Relaxed point defects in OC35Al2Si34 (Amm2)

Each is one defect in a periodic cell, named by the atoms that it adds and removes. Nearby atoms may have rearranged, and its site needn't be the most stable one. Unless it was free, the lattice is the bulk crystal's, which may come from another functional.

One interstitial Si atom (Al6C105O3Si103, charge +2), loosely relaxed in r2SCAN:
217
Lattice="0 0 8.7354 0 -9.2471 4.3677 27.776 0 0" pbc="T T T"
C 15.422 -0.003 0.01
C 18.492 -0.014 0.025
C 21.566 -0.026 0.039
C 24.666 -0.031 0.049
Al 0.009 -1.617 1.056
Si 18.483 -1.555 1.113
Si 21.547 -1.567 1.126
Si 24.621 -1.571 1.129
Si 3.171 -1.509 1.055
Si 6.241 -1.514 1.055
Si 9.3 -1.526 1.07
Si 12.36 -1.535 1.084
Si 15.421 -1.545 1.099
C 1.629 -1.512 2.138
C 4.692 -1.503 2.138
C 1.646 -4.617 2.194
C 13.887 -4.622 2.187
C 16.953 -4.631 2.202
C 20.016 -4.639 2.215
C 23.07 -4.644 2.229
C 20.027 -1.56 2.213
C 23.101 -1.571 2.22
C 26.165 -1.566 2.187
C 7.755 -1.52 2.158
C 10.821 -1.53 2.172
C 13.889 -1.54 2.187
C 16.957 -1.549 2.201
C 26.06 -4.62 2.304
Si 1.758 -3.041 3.114
Si 1.602 -6.168 3.25
Si 4.696 -6.141 3.235
Si 7.767 -6.146 3.247
Si 7.77 -3.063 3.244
Si 26.07 -3.065 3.236
Si 4.72 -3.044 3.213
Si 10.829 -6.154 3.261
Si 13.89 -6.163 3.276
Si 16.949 -6.173 3.29
Si 20.009 -6.181 3.302
Si 23.078 -6.19 3.314
Si 26.16 -6.207 3.298
Si 10.83 -3.071 3.261
Si 13.891 -3.081 3.276
Si 16.952 -3.09 3.29
Si 20.014 -3.099 3.302
Si 23.079 -3.108 3.314
Si 16.951 -0.008 3.289
Si 20.013 -0.017 3.301
Si 23.088 -0.028 3.31
Si 26.198 -0.028 3.282
C 0.001 -6.2 4.187
O 27.713 -3.046 4.232
C 9.287 -6.15 4.349
C 3.144 -6.141 4.333
C 6.217 -6.142 4.334
C 6.216 -3.057 4.335
C 9.286 -3.067 4.35
C 3.143 -3.027 4.319
C 12.354 -6.159 4.363
C 15.421 -6.168 4.378
C 18.489 -6.177 4.392
C 21.559 -6.187 4.402
C 24.642 -6.2 4.417
C 12.355 -3.076 4.364
C 15.423 -3.085 4.378
C 18.494 -3.094 4.393
C 21.57 -3.1 4.409
C 15.422 -0.003 4.378
C 18.491 -0.012 4.391
C 21.563 -0.021 4.4
C 24.648 -0.034 4.395
C 24.682 -3.099 4.455
Al 0.029 -4.616 5.197
Si 3.183 -7.69 5.405
Si 6.242 -7.682 5.425
Si 9.301 -7.691 5.437
Si 3.2 -4.582 5.368
Si 6.241 -4.601 5.42
Si 9.3 -4.609 5.437
Si 3.17 -1.486 5.416
Si 6.239 -1.516 5.425
Si 9.299 -1.526 5.438
Al 27.77 -1.457 5.427
Si 12.36 -7.7 5.452
Si 15.419 -7.709 5.466
Si 18.477 -7.719 5.479
Si 21.535 -7.73 5.49
Si 24.605 -7.733 5.499
Al 27.769 -7.643 5.478
Si 24.633 -4.68 5.484
Si 12.361 -4.618 5.452
Si 15.421 -4.627 5.467
Si 18.484 -4.636 5.479
Si 21.552 -4.647 5.485
Si 18.482 -1.553 5.48
Si 21.544 -1.556 5.493
Si 12.36 -1.535 5.452
Si 15.421 -1.544 5.467
Si 24.618 -1.542 5.509
C 1.667 -4.481 6.42
C 1.676 -7.738 6.473
C 4.698 -7.68 6.512
C 7.759 -7.687 6.525
C 10.822 -7.695 6.54
C 4.685 -4.592 6.51
C 7.755 -4.604 6.526
C 10.822 -4.613 6.54
C 1.628 -1.491 6.525
C 4.689 -1.518 6.511
C 7.755 -1.523 6.526
C 10.821 -1.531 6.54
C 13.887 -7.704 6.555
C 16.953 -7.714 6.569
C 20.016 -7.723 6.579
C 23.077 -7.735 6.584
C 26.126 -7.735 6.594
C 23.124 -4.652 6.591
C 13.889 -4.622 6.555
C 16.958 -4.631 6.569
C 20.033 -4.64 6.58
C 20.025 -1.557 6.581
C 23.094 -1.562 6.589
C 26.166 -1.563 6.594
C 13.889 -1.54 6.555
C 16.956 -1.549 6.569
C 26.276 -4.696 6.673
Si 1.872 -6.181 7.417
Si 1.581 -9.219 7.606
Si 4.693 -9.216 7.609
Si 7.766 -9.227 7.616
Si 10.829 -9.236 7.629
Si 13.89 -9.246 7.643
Si 10.831 -6.155 7.629
Si 13.889 -6.164 7.643
Si 4.74 -6.14 7.6
Si 7.778 -6.147 7.614
Si 0.162 -4.886 7.629
Si 4.717 -3.055 7.603
Si 7.771 -3.063 7.615
Si 10.83 -3.072 7.629
Si 13.891 -3.081 7.643
Si 1.722 -2.966 7.578
Si 26.107 -0.015 7.606
Si 25.91 -6.306 7.689
Si 16.945 -6.173 7.658
Si 19.993 -6.183 7.668
Si 23.014 -6.201 7.68
Si 16.952 -3.09 7.657
Si 20.015 -3.099 7.668
Si 23.082 -3.103 7.674
Si 26.125 -3.049 7.665
Si 16.951 -0.008 7.657
Si 20.013 -0.019 7.67
Si 23.077 -0.025 7.679
C 0.007 -9.215 8.574
C 0.044 -3.26 8.553
O 27.75 -0.051 8.606
C 3.133 -9.217 8.694
C 6.216 -9.223 8.705
C 9.286 -9.232 8.717
C 12.354 -9.241 8.731
C 12.355 -6.159 8.731
C 15.418 -6.168 8.746
C 3.192 -6.136 8.704
C 6.236 -6.141 8.705
C 9.292 -6.149 8.717
C 3.165 -3.055 8.711
C 6.225 -3.059 8.706
C 9.289 -3.068 8.717
C 12.356 -3.076 8.731
C 15.423 -3.086 8.746
C 18.479 -6.177 8.759
C 21.521 -6.185 8.772
C 24.511 -6.201 8.811
C 18.493 -3.095 8.758
C 21.565 -3.106 8.766
C 24.638 -3.114 8.773
O 27.166 -6.092 8.945
Si 3.151 -7.689 9.787
Si 6.236 -7.684 9.794
Si 9.299 -7.691 9.806
Si 12.359 -7.7 9.82
Si 15.418 -7.709 9.834
Si 18.476 -7.719 9.848
Al 27.709 -7.739 9.824
Si 3.165 -4.602 9.792
Si 6.243 -4.601 9.794
Si 9.301 -4.609 9.806
Si 12.36 -4.618 9.82
Si 15.419 -4.627 9.835
Si 18.475 -4.636 9.848
Si 24.588 -7.764 9.884
Si 21.531 -7.73 9.861
Si 21.528 -4.643 9.86
Si 24.582 -4.641 9.886
Al 27.694 -4.591 10.075
C 1.609 -7.658 10.878
C 4.68 -7.679 10.878
C 7.754 -7.686 10.894
C 10.821 -7.695 10.908
C 13.887 -7.704 10.922
C 16.953 -7.714 10.937
C 4.688 -4.597 10.88
C 7.757 -4.604 10.895
C 10.822 -4.613 10.908
C 20.017 -7.724 10.951
C 23.073 -7.736 10.965
C 26.113 -7.739 10.976
Si 1.68 -9.195 11.883
Si 4.702 -9.223 11.957
Si 7.765 -9.227 11.98
Si 10.828 -9.237 11.996
Si 13.89 -9.246 12.011
C 3.119 -9.225 13.054
C 6.211 -9.222 13.07
C 9.285 -9.232 13.084
C 12.354 -9.241 13.098

One interstitial Si atom (Al6C105O3Si103, charge +3, atomic moments summing to 0.2 μB), loosely relaxed in r2SCAN:
217
Lattice="0 0 8.7354 0 -9.2471 4.3677 27.776 0 0" pbc="T T T"
C 15.425 0.001 0.004
C 18.498 0 0.005
C 21.574 -0.001 0.003
C 24.67 0.001 0.001
Al 27.609 -1.375 1.049
Si 6.258 -1.536 1.096
Si 9.306 -1.539 1.097
Si 12.363 -1.54 1.096
Si 15.423 -1.541 1.093
Si 18.482 -1.541 1.093
Si 21.537 -1.543 1.091
Si 24.583 -1.545 1.083
Si 3.27 -1.428 1.119
C 1.615 -4.552 2.153
C 4.713 -4.628 2.208
C 7.755 -4.622 2.194
C 10.821 -4.622 2.193
C 13.89 -4.623 2.189
C 16.958 -4.623 2.189
C 20.026 -4.624 2.188
C 1.616 -1.609 2.155
C 4.712 -1.534 2.209
C 7.755 -1.54 2.194
C 10.821 -1.54 2.193
C 13.89 -1.54 2.189
C 16.959 -1.54 2.189
C 20.027 -1.541 2.188
C 23.087 -1.539 2.182
C 26.102 -1.519 2.193
Si 26.004 -3.085 3.111
Si 1.559 -6.194 3.268
Si 4.696 -6.184 3.289
Si 7.77 -6.165 3.283
Si 10.833 -6.164 3.281
Si 13.893 -6.164 3.278
Si 16.954 -6.164 3.277
Si 20.014 -6.165 3.277
Si 23.084 -6.166 3.279
Si 26.169 -6.179 3.272
Si 4.702 -3.082 3.289
Si 7.77 -3.081 3.281
Si 10.833 -3.081 3.281
Si 13.893 -3.082 3.277
Si 16.955 -3.082 3.277
Si 20.014 -3.083 3.274
Si 23.069 -3.084 3.261
Si 13.893 0.001 3.278
Si 16.954 0.001 3.277
Si 20.014 0 3.277
Si 23.084 -0.002 3.279
Si 1.634 -3.082 3.401
C 27.772 -6.137 4.191
C 27.772 -0.031 4.193
C 3.119 -6.151 4.345
O 0.134 -3.084 4.301
C 3.119 -0.016 4.346
C 3.106 -9.222 4.372
C 6.204 -9.245 4.378
C 9.281 -9.246 4.377
C 12.355 -9.246 4.375
C 6.208 -6.166 4.378
C 9.282 -6.163 4.378
C 12.355 -6.163 4.375
C 15.424 -6.164 4.372
C 18.495 -6.164 4.374
C 21.568 -6.166 4.372
C 24.649 -6.167 4.374
C 3.131 -3.083 4.418
C 6.203 -3.081 4.382
C 9.28 -3.081 4.378
C 12.355 -3.081 4.376
C 15.425 -3.082 4.373
C 18.498 -3.082 4.374
C 21.574 -3.083 4.373
C 24.683 -3.085 4.379
C 15.424 0.001 4.372
C 18.495 0 4.373
C 21.568 0 4.372
C 24.649 -0.002 4.374
Al -0.002 -7.616 5.435
Al 27.759 -4.68 5.44
Al 27.759 -1.488 5.442
Si 3.143 -7.674 5.47
Si 6.239 -7.704 5.468
Si 9.302 -7.705 5.466
Si 12.363 -7.705 5.463
Si 15.424 -7.705 5.461
Si 18.484 -7.705 5.461
Si 21.543 -7.706 5.46
Si 24.611 -7.7 5.455
Si 3.161 -4.657 5.472
Si 6.238 -4.626 5.467
Si 9.302 -4.623 5.465
Si 12.363 -4.623 5.463
Si 15.424 -4.623 5.461
Si 18.485 -4.624 5.461
Si 21.545 -4.627 5.459
Si 24.621 -4.635 5.462
Si 3.162 -1.509 5.473
Si 6.238 -1.537 5.467
Si 9.302 -1.539 5.465
Si 12.363 -1.54 5.463
Si 15.424 -1.54 5.461
Si 18.484 -1.54 5.461
Si 21.545 -1.539 5.459
Si 24.621 -1.535 5.461
C 4.678 -7.702 6.547
C 23.098 -7.713 6.549
C 26.149 -7.726 6.537
C 1.626 -4.657 6.536
C 23.103 -4.622 6.547
C 1.627 -1.51 6.538
C 23.102 -1.545 6.547
C 1.62 -7.717 6.551
C 7.748 -7.706 6.562
C 10.819 -7.705 6.56
C 13.89 -7.705 6.557
C 16.959 -7.705 6.556
C 20.029 -7.707 6.556
C 4.67 -4.625 6.567
C 7.746 -4.623 6.561
C 10.818 -4.622 6.56
C 13.89 -4.623 6.557
C 16.96 -4.623 6.557
C 20.031 -4.623 6.556
C 26.169 -4.607 6.576
C 26.167 -1.56 6.576
C 4.671 -1.539 6.568
C 7.746 -1.539 6.561
C 10.818 -1.54 6.561
C 13.89 -1.54 6.557
C 16.96 -1.541 6.556
C 20.031 -1.541 6.556
Si 1.553 -3.084 7.416
Si 26.025 -6.184 7.49
Si 1.559 -9.219 7.636
Si 10.833 -9.246 7.649
Si 26.169 -9.237 7.64
Si 1.65 -6.186 7.568
Si 4.701 -6.176 7.638
Si 7.769 -6.166 7.647
Si 10.832 -6.164 7.648
Si 13.893 -6.164 7.645
Si 16.955 -6.165 7.644
Si 20.015 -6.166 7.641
Si 23.072 -6.169 7.625
Si 4.715 -3.083 7.624
Si 7.769 -3.081 7.643
Si 10.831 -3.081 7.647
Si 13.892 -3.082 7.645
Si 16.955 -3.082 7.645
Si 20.015 -3.082 7.643
Si 23.083 -3.084 7.635
Si 26.156 -3.084 7.633
Si 13.893 0.001 7.645
Si 16.955 0.001 7.644
Si 20.015 0 7.641
Si 23.072 0 7.624
Si 4.695 -9.228 7.658
Si 7.77 -9.245 7.651
O 0.079 -6.197 8.615
C 6.208 -9.243 8.747
C 9.282 -9.246 8.746
C 12.355 -9.246 8.743
C 3.106 -6.189 8.741
C 6.204 -6.164 8.745
C 9.281 -6.163 8.745
C 12.355 -6.164 8.743
C 15.425 -6.164 8.74
C 18.498 -6.164 8.741
C 21.574 -6.165 8.739
C 24.67 -6.169 8.738
C 0.081 -3.081 8.651
C 6.193 -3.081 8.749
C 9.278 -3.081 8.745
C 12.354 -3.081 8.743
C 15.424 -3.082 8.74
C 18.496 -3.082 8.741
C 21.571 -3.083 8.737
C 24.652 -3.085 8.743
C 3.067 -3.083 8.785
Al -0.002 -7.799 9.799
Si 3.142 -7.738 9.837
Si 6.239 -7.706 9.835
Si 9.302 -7.704 9.834
Si 12.363 -7.705 9.831
Si 15.424 -7.705 9.828
Si 18.484 -7.706 9.829
Si 21.544 -7.707 9.828
Si 24.613 -7.716 9.823
Al 27.607 -4.787 9.783
Si 6.259 -4.627 9.832
Si 9.306 -4.623 9.833
Si 12.363 -4.623 9.831
Si 15.423 -4.623 9.828
Si 18.482 -4.623 9.829
Si 21.536 -4.623 9.826
Si 24.581 -4.625 9.819
Si 1.503 -3.081 9.782
Si 3.271 -4.737 9.854
C 1.618 -7.694 10.916
C 4.677 -7.709 10.914
C 7.748 -7.703 10.929
C 10.819 -7.704 10.928
C 13.89 -7.705 10.925
C 16.959 -7.705 10.924
C 20.03 -7.705 10.924
C 23.099 -7.701 10.917
C 26.153 -7.688 10.904
C 23.085 -4.627 10.918
C 26.099 -4.649 10.927
Si 1.65 -9.227 11.936
Si 26.026 -9.232 11.859
Si 4.702 -9.237 12.005
Si 7.77 -9.244 12.015
Si 10.832 -9.246 12.016
O 0.078 -9.217 12.98

One interstitial Si atom (Al6C105O3Si103, charge +1, atomic moments summing to 0.3 μB), loosely relaxed in r2SCAN:
217
Lattice="0 0 8.7354 0 -9.2471 4.3677 27.776 0 0" pbc="T T T"
C 15.422 -0.003 0.009
C 18.49 -0.012 0.022
C 21.561 -0.022 0.038
C 24.662 -0.027 0.049
Al 0.005 -1.621 1.049
Si 18.485 -1.553 1.111
Si 21.551 -1.564 1.126
Si 24.624 -1.567 1.133
Si 3.163 -1.517 1.059
Si 6.235 -1.517 1.056
Si 9.297 -1.527 1.07
Si 12.359 -1.536 1.084
Si 15.422 -1.544 1.098
C 1.626 -1.519 2.139
C 4.696 -1.507 2.138
C 1.646 -4.627 2.19
C 13.888 -4.622 2.186
C 16.951 -4.629 2.199
C 20.011 -4.636 2.214
C 23.067 -4.641 2.229
C 20.023 -1.556 2.212
C 23.094 -1.565 2.222
C 26.163 -1.562 2.187
C 7.758 -1.522 2.157
C 10.823 -1.531 2.172
C 13.889 -1.539 2.186
C 16.955 -1.548 2.199
C 26.064 -4.618 2.298
Si 1.762 -3.053 3.117
Si 4.693 -6.145 3.236
Si 7.765 -6.148 3.247
Si 7.768 -3.064 3.245
Si 26.069 -3.064 3.237
Si 4.715 -3.048 3.216
Si 1.596 -6.169 3.251
Si 10.828 -6.155 3.261
Si 13.89 -6.163 3.275
Si 16.951 -6.171 3.288
Si 20.014 -6.179 3.3
Si 23.084 -6.185 3.315
Si 26.165 -6.201 3.299
Si 10.829 -3.072 3.261
Si 13.891 -3.081 3.275
Si 16.953 -3.089 3.288
Si 20.017 -3.096 3.301
Si 23.084 -3.104 3.316
Si 16.952 -0.007 3.288
Si 20.018 -0.014 3.3
Si 23.091 -0.023 3.31
Si 26.201 -0.026 3.279
C 0.002 -6.2 4.191
O 27.695 -3.049 4.24
C 9.291 -6.151 4.349
C 3.149 -6.146 4.334
C 6.223 -6.145 4.334
C 6.224 -3.06 4.334
C 9.291 -3.068 4.348
C 3.158 -3.031 4.319
C 12.356 -6.159 4.363
C 15.421 -6.167 4.376
C 18.487 -6.175 4.389
C 21.555 -6.184 4.401
C 24.638 -6.19 4.42
C 12.357 -3.076 4.362
C 15.422 -3.084 4.376
C 18.49 -3.092 4.39
C 21.562 -3.097 4.407
C 24.667 -3.093 4.446
C 15.421 -0.002 4.376
C 18.488 -0.01 4.389
C 21.559 -0.017 4.4
C 24.644 -0.029 4.397
Al 0.032 -4.622 5.215
Si 3.181 -7.693 5.409
Si 6.24 -7.685 5.425
Si 9.299 -7.693 5.438
Si 3.195 -4.583 5.373
Si 6.24 -4.605 5.421
Si 9.299 -4.61 5.437
Si 3.165 -1.496 5.421
Si 6.234 -1.519 5.426
Si 9.297 -1.527 5.438
Al 27.765 -1.464 5.429
Si 12.36 -7.701 5.452
Si 15.42 -7.709 5.465
Si 18.48 -7.717 5.478
Si 21.54 -7.726 5.489
Si 24.607 -7.728 5.498
Al -0.001 -7.604 5.514
Si 24.63 -4.662 5.492
Si 12.36 -4.618 5.451
Si 15.422 -4.626 5.465
Si 18.485 -4.634 5.477
Si 21.552 -4.644 5.486
Si 18.484 -1.551 5.478
Si 21.549 -1.554 5.493
Si 12.359 -1.536 5.452
Si 15.421 -1.544 5.465
Si 24.622 -1.541 5.509
C 1.678 -4.482 6.42
C 1.692 -7.738 6.491
C 4.707 -7.686 6.511
C 7.764 -7.689 6.525
C 10.825 -7.696 6.539
C 4.695 -4.599 6.51
C 7.762 -4.606 6.525
C 10.825 -4.614 6.539
C 1.625 -1.495 6.529
C 4.693 -1.524 6.514
C 7.758 -1.525 6.526
C 10.823 -1.531 6.539
C 13.888 -7.704 6.554
C 16.952 -7.713 6.566
C 20.013 -7.721 6.577
C 23.071 -7.73 6.584
C 26.114 -7.733 6.596
C 13.889 -4.622 6.553
C 16.955 -4.63 6.566
C 20.024 -4.638 6.578
C 23.105 -4.649 6.591
C 20.021 -1.555 6.578
C 23.09 -1.56 6.59
C 26.16 -1.552 6.594
C 13.889 -1.539 6.553
C 16.955 -1.548 6.566
C 26.239 -4.671 6.667
Si 1.876 -6.178 7.447
Si 1.578 -9.226 7.608
Si 4.688 -9.22 7.609
Si 7.763 -9.229 7.616
Si 10.828 -9.237 7.629
Si 13.89 -9.246 7.643
Si 10.832 -6.155 7.629
Si 13.89 -6.163 7.643
Si 4.747 -6.147 7.6
Si 7.78 -6.148 7.615
Si 0.168 -4.913 7.61
Si 4.71 -3.062 7.605
Si 7.768 -3.066 7.615
Si 10.829 -3.073 7.628
Si 13.891 -3.081 7.642
Si 1.718 -2.979 7.576
Si 26.115 -0.009 7.608
Si 25.914 -6.29 7.679
Si 16.946 -6.172 7.656
Si 19.996 -6.18 7.668
Si 23.015 -6.195 7.679
Si 16.953 -3.089 7.655
Si 20.017 -3.096 7.666
Si 23.085 -3.102 7.676
Si 26.111 -3.046 7.657
Si 16.953 -0.007 7.656
Si 20.018 -0.017 7.668
Si 23.083 -0.022 7.679
C 0.033 -3.266 8.539
C 0.006 -9.217 8.576
O 27.753 -0.048 8.61
C 3.136 -9.225 8.699
C 6.219 -9.226 8.705
C 9.289 -9.233 8.717
C 12.356 -9.241 8.731
C 9.299 -6.151 8.717
C 12.358 -6.159 8.73
C 15.418 -6.167 8.744
C 3.224 -6.148 8.707
C 6.251 -6.144 8.706
C 3.167 -3.061 8.714
C 6.228 -3.063 8.706
C 9.292 -3.069 8.717
C 12.357 -3.077 8.73
C 15.422 -3.085 8.744
C 18.475 -6.175 8.757
C 21.515 -6.182 8.773
C 24.507 -6.195 8.805
C 18.489 -3.093 8.756
C 21.557 -3.103 8.767
C 24.627 -3.107 8.779
O 27.153 -6.102 8.941
Si 3.154 -7.695 9.79
Si 6.234 -7.686 9.795
Si 9.298 -7.692 9.806
Si 12.359 -7.7 9.82
Si 15.42 -7.709 9.833
Si 18.479 -7.717 9.846
Al 27.709 -7.739 9.824
Si 3.159 -4.61 9.791
Si 6.239 -4.605 9.795
Si 9.299 -4.61 9.806
Si 12.36 -4.618 9.819
Si 15.42 -4.626 9.833
Si 18.478 -4.634 9.846
Si 24.593 -7.757 9.882
Si 21.536 -7.726 9.862
Si 21.533 -4.641 9.861
Si 24.587 -4.636 9.886
Al 27.7 -4.606 10.055
C 1.614 -7.662 10.878
C 4.687 -7.685 10.882
C 7.759 -7.689 10.894
C 10.823 -7.696 10.908
C 13.888 -7.705 10.922
C 16.952 -7.713 10.935
C 20.013 -7.722 10.949
C 4.692 -4.601 10.881
C 7.761 -4.606 10.895
C 10.825 -4.614 10.908
C 23.071 -7.731 10.965
C 26.11 -7.734 10.978
Si 1.668 -9.198 11.885
Si 4.696 -9.228 11.962
Si 7.762 -9.23 11.98
Si 10.827 -9.238 11.996
Si 13.89 -9.246 12.01
C 3.119 -9.229 13.057
C 6.216 -9.226 13.069
C 9.288 -9.234 13.084
C 12.356 -9.241 13.098

O in place of one Al atom (Al5C105O4Si102, charge +1), loosely relaxed in r2SCAN:
216
Lattice="0 0 8.7354 0 -9.2471 4.3677 27.776 0 0" pbc="T T T"
C 3.024 -0.011 0.009
C 15.431 0 0.001
C 18.524 -0.002 0.001
C 21.623 -0.003 0.002
C 24.748 -0.013 0.012
Al -0.003 -1.559 1.014
Si 3.101 -1.556 1.102
Si 24.672 -1.558 1.104
Si 6.181 -1.542 1.094
Si 9.262 -1.54 1.093
Si 12.345 -1.54 1.093
Si 15.428 -1.541 1.093
Si 18.51 -1.544 1.093
Si 21.592 -1.546 1.094
C 7.714 -4.623 2.184
C 10.8 -4.623 2.185
C 13.886 -4.624 2.186
C 16.973 -4.626 2.185
C 1.582 -1.539 2.187
C 4.64 -1.539 2.183
C 7.716 -1.54 2.184
C 10.8 -1.54 2.184
C 13.886 -1.541 2.185
C 16.973 -1.542 2.184
C 20.057 -1.544 2.183
C 23.132 -1.544 2.185
C 26.191 -1.541 2.19
C 1.566 -4.669 2.267
C 26.206 -4.671 2.268
Si 1.626 -3.082 3.2
Si 26.146 -3.083 3.202
Si 1.499 -0.016 3.247
Si 26.274 -0.014 3.246
Si 1.573 -6.238 3.327
Si 4.646 -6.169 3.274
Si 7.72 -6.164 3.277
Si 10.803 -6.164 3.278
Si 13.887 -6.165 3.277
Si 16.969 -6.167 3.277
Si 20.051 -6.169 3.276
Si 23.126 -6.174 3.276
Si 26.196 -6.239 3.327
Si 4.642 -3.083 3.268
Si 7.719 -3.081 3.275
Si 10.802 -3.081 3.277
Si 13.886 -3.082 3.277
Si 16.97 -3.084 3.277
Si 20.054 -3.086 3.274
Si 23.131 -3.088 3.269
Si 4.625 0 3.272
Si 7.714 0 3.276
Si 10.801 0.001 3.276
Si 13.886 0 3.276
Si 16.971 -0.002 3.277
Si 20.058 -0.005 3.275
Si 23.148 -0.005 3.273
O -0.002 -3.102 4.246
C -0.002 -0.005 4.249
C 6.15 -9.246 4.371
C 9.248 -9.245 4.369
C 12.341 -9.246 4.368
C 27.771 -6.267 4.429
C 3.111 -6.165 4.38
C 6.172 -6.163 4.37
C 9.255 -6.163 4.369
C 12.343 -6.164 4.369
C 15.43 -6.165 4.37
C 18.517 -6.167 4.369
C 21.599 -6.167 4.37
C 24.661 -6.166 4.383
C 3.07 -3.083 4.372
C 6.166 -3.082 4.372
C 9.254 -3.081 4.369
C 12.343 -3.082 4.369
C 15.43 -3.083 4.369
C 18.518 -3.085 4.369
C 21.605 -3.086 4.371
C 24.703 -3.084 4.375
C 12.342 0.001 4.368
C 15.43 0 4.368
C 18.52 -0.002 4.366
C 21.608 -0.003 4.364
Si 3.049 -7.698 5.421
Si 24.723 -7.699 5.423
Si 3.095 -1.531 5.447
Si 6.156 -7.702 5.456
Si 9.252 -7.704 5.46
Si 12.342 -7.705 5.46
Si 15.43 -7.706 5.461
Si 18.52 -7.708 5.46
Si 21.618 -7.707 5.456
Si 3.114 -4.627 5.467
Si 6.186 -4.623 5.464
Si 9.263 -4.622 5.461
Si 12.345 -4.623 5.461
Si 15.427 -4.624 5.462
Si 18.509 -4.626 5.461
Si 21.587 -4.627 5.464
Si 24.658 -4.628 5.47
Al 27.773 -4.619 5.487
Al -0.002 -1.505 5.451
Si 6.18 -1.537 5.461
Si 9.261 -1.538 5.461
Si 12.344 -1.54 5.461
Si 15.428 -1.541 5.46
Si 18.511 -1.543 5.459
Si 21.592 -1.542 5.461
Si 24.678 -1.532 5.451
O 27.768 -7.386 5.707
C 1.418 -7.622 6.527
C 26.361 -7.619 6.521
C 1.615 -1.565 6.547
C 26.16 -1.567 6.548
C 4.631 -1.538 6.544
C 23.14 -1.54 6.545
C 4.574 -7.705 6.554
C 7.694 -7.705 6.553
C 10.794 -7.705 6.552
C 13.886 -7.705 6.553
C 16.979 -7.707 6.553
C 20.079 -7.71 6.552
C 23.197 -7.709 6.556
C 1.609 -4.59 6.569
C 4.642 -4.621 6.555
C 7.718 -4.621 6.554
C 10.8 -4.622 6.553
C 13.886 -4.623 6.554
C 16.972 -4.625 6.553
C 20.055 -4.626 6.553
C 23.129 -4.623 6.556
C 26.163 -4.592 6.571
C 7.714 -1.538 6.552
C 10.799 -1.539 6.552
C 13.886 -1.541 6.552
C 16.973 -1.542 6.552
C 20.058 -1.543 6.551
Si 4.622 -6.16 7.642
Si 7.711 -6.163 7.643
Si 10.799 -6.164 7.644
Si 13.886 -6.165 7.645
Si 16.973 -6.166 7.645
Si 20.062 -6.168 7.643
Si 23.153 -6.163 7.642
Si 1.593 -6.09 7.59
Si 26.18 -6.093 7.593
Si 1.557 -3.07 7.645
Si 7.722 -3.079 7.644
Si 10.804 -3.081 7.645
Si 13.886 -3.082 7.645
Si 16.969 -3.083 7.645
Si 20.052 -3.084 7.644
Si 26.214 -3.071 7.646
Si 1.56 -0.036 7.565
Si 4.619 -0.002 7.638
Si 13.886 0 7.644
Si 16.973 -0.002 7.645
Si 20.062 -0.002 7.643
Si 23.156 -0.004 7.639
Si 26.21 -0.038 7.566
Si 4.633 -3.082 7.651
Si 23.14 -3.085 7.653
O -0.002 -0.174 8.425
O 27.771 -6.139 8.615
C -0.002 -3.108 8.602
C 3.069 -9.222 8.702
C 6.163 -9.245 8.732
C 9.253 -9.245 8.735
C 24.704 -9.225 8.703
C 6.155 -6.166 8.736
C 9.25 -6.164 8.737
C 12.341 -6.164 8.736
C 15.431 -6.165 8.737
C 18.523 -6.168 8.735
C 21.619 -6.171 8.736
C 6.174 -3.079 8.735
C 9.258 -3.081 8.737
C 12.343 -3.082 8.737
C 15.429 -3.083 8.737
C 18.515 -3.084 8.736
C 21.598 -3.085 8.736
C 3.038 -6.17 8.75
C 24.734 -6.174 8.753
C 3.09 -3.093 8.76
C 24.682 -3.096 8.763
Al -0.002 -7.758 9.822
Si 3.088 -7.721 9.837
Si 6.177 -7.709 9.828
Si 9.26 -7.706 9.828
Si 12.345 -7.706 9.828
Si 15.429 -7.707 9.829
Si 18.512 -7.709 9.827
Si 21.594 -7.714 9.828
Si 24.685 -7.725 9.839
Si 6.18 -4.622 9.826
Si 9.262 -4.622 9.828
Si 12.345 -4.623 9.829
Si 15.428 -4.624 9.829
Si 18.51 -4.626 9.828
Si 21.592 -4.627 9.826
Al 27.773 -4.561 9.842
Si 3.089 -4.625 9.86
Si 24.683 -4.628 9.862
C 4.631 -7.707 10.915
C 7.712 -7.703 10.919
C 10.799 -7.704 10.92
C 13.887 -7.705 10.92
C 16.974 -7.707 10.92
C 20.059 -7.709 10.919
C 23.14 -7.71 10.915
C 4.639 -4.63 10.921
C 20.058 -4.628 10.919
C 23.132 -4.636 10.922
C 1.592 -7.717 10.951
C 26.181 -7.72 10.952
Si 7.711 -9.244 12.011
Si 10.799 -9.245 12.012
